Relaxed surfaces of BiGaO3 (Cmcm)

Miller indices refer to the conventional cell with roughly a = 3.1 Å, b = 10.2 Å, c = 7.2 Å. A slab's termination, or an adsorbate's site, needn't be the most stable one. Unless it was free, the lattice is the bulk crystal's, which may come from another functional.

A (130) slab (10 Bi, 10 Ga and 30 O atoms), relaxed in r2SCAN:
50
Lattice="6.9317 0 0 0 7.4722 0 0 0 24.6014" pbc="T T F"
Bi 4.984 1.868 7.166
O 0.125 1.868 7.261
O 2.332 0.255 7.624
O 2.332 3.481 7.624
O 5.493 3.935 7.937
O 5.493 7.273 7.937
Ga 0.477 0.037 7.978
Ga 0.477 3.699 7.978
Bi 3.283 5.604 8.115
O 0.983 5.604 8.242
Bi 2.526 1.868 9.286
O 4.74 1.868 9.381
O 0.294 0.304 9.9
O 0.294 3.432 9.9
Ga 5.24 3.754 10.008
Ga 5.24 7.454 10.008
O 3.314 4.152 10.13
O 3.314 7.056 10.13
O 5.787 5.604 10.42
Bi 1.132 5.604 10.54
Bi 0.546 1.868 11.848
O 2.721 1.868 11.807
O 5.084 0.278 12.001
O 5.084 3.458 12.001
Ga 3.179 0 12.301
Ga 3.179 3.736 12.301
O 1.274 4.014 12.601
O 1.274 7.194 12.601
O 3.637 5.604 12.795
Bi 5.812 5.604 12.754
Bi 5.226 1.868 14.061
O 0.571 1.868 14.182
O 3.045 0.416 14.471
O 3.045 3.32 14.471
Ga 1.118 0.018 14.594
Ga 1.118 3.718 14.594
O 6.064 4.04 14.701
O 6.064 7.168 14.701
O 1.618 5.604 15.221
Bi 3.832 5.604 15.316
O 5.376 1.868 16.36
Bi 3.075 1.868 16.487
Ga 5.881 3.774 16.623
Ga 5.881 7.435 16.623
O 0.866 0.199 16.664
O 0.866 3.537 16.664
O 4.026 3.991 16.978
O 4.026 7.218 16.978
O 6.234 5.604 17.341
Bi 1.375 5.604 17.435

A (152) slab (14 Bi, 14 Ga and 42 O atoms), relaxed in r2SCAN:
70
Lattice="9.1724 0 0 4.1618 8.3801 0 0 0 24.4128" pbc="T T F"
O 5.329 2.58 7.248
O 7.892 4.036 7.244
Bi 9.969 3.403 7.293
O 3.676 5.38 7.537
O 5.887 8.196 7.624
Bi 4.494 0.409 7.695
Ga 7.135 2.295 7.838
O 8.968 1.706 7.898
Ga 4.88 6.741 7.891
O 6.618 0.365 7.954
Bi 11.074 6.259 8.795
O 8.473 6.8 8.771
O 2.262 2.535 8.855
Bi 4.564 3.621 8.899
O 5.911 5.524 8.899
Ga 7.75 4.99 8.956
Ga 1.203 0.902 9.084
O 9.618 4.381 9.232
O 3.81 7.493 9.366
O 6.874 3.181 9.535
O 4.599 0.973 9.773
O 6.268 8.096 10.435
Bi 7.374 0.547 10.463
O 2.751 5.122 10.518
Ga 8.257 7.643 10.529
Ga 10.767 3.511 10.605
O 9.672 1.85 10.716
O 10.224 7.17 10.866
Bi 5.249 6.142 11.016
O 7.521 5.804 11.077
O 2.82 2.543 11.931
Bi 7.604 3.331 12.008
O 5.312 3.813 12.063
Ga 4.617 1.989 12.206
O 10.05 4.526 12.239
Ga 11.284 6.18 12.206
O 12.517 7.833 12.174
O 3.922 0.166 12.35
Bi 1.63 0.647 12.405
O 6.414 1.436 12.482
O 5.874 6.555 13.335
Bi 8.146 6.217 13.397
O 3.171 5.189 13.547
O 8.734 2.129 13.697
Ga 7.639 0.468 13.808
Bi 1.86 3.432 13.95
Ga 5.139 4.716 13.884
O 10.644 7.237 13.895
O 7.128 4.263 13.978
O 4.634 3.006 14.64
O 2.359 0.798 14.878
O 9.585 4.866 15.047
O 12.95 7.978 15.181
Ga 8.03 3.077 15.329
Bi 4.669 0.358 15.514
O 7.484 6.835 15.514
Ga 5.646 7.369 15.456
O 6.971 1.444 15.558
O 4.922 5.559 15.642
Bi 11.494 6.1 15.618
O 9.438 2.273 16.515
O 2.616 3.614 16.459
Ga 8.516 5.618 16.522
Ga 2.099 1.684 16.575
Bi 4.74 3.57 16.718
O 7.508 4.163 16.789
O 9.719 6.979 16.876
Bi 8.437 0.576 17.12
O 3.905 1.399 17.165
O 5.503 8.323 17.169
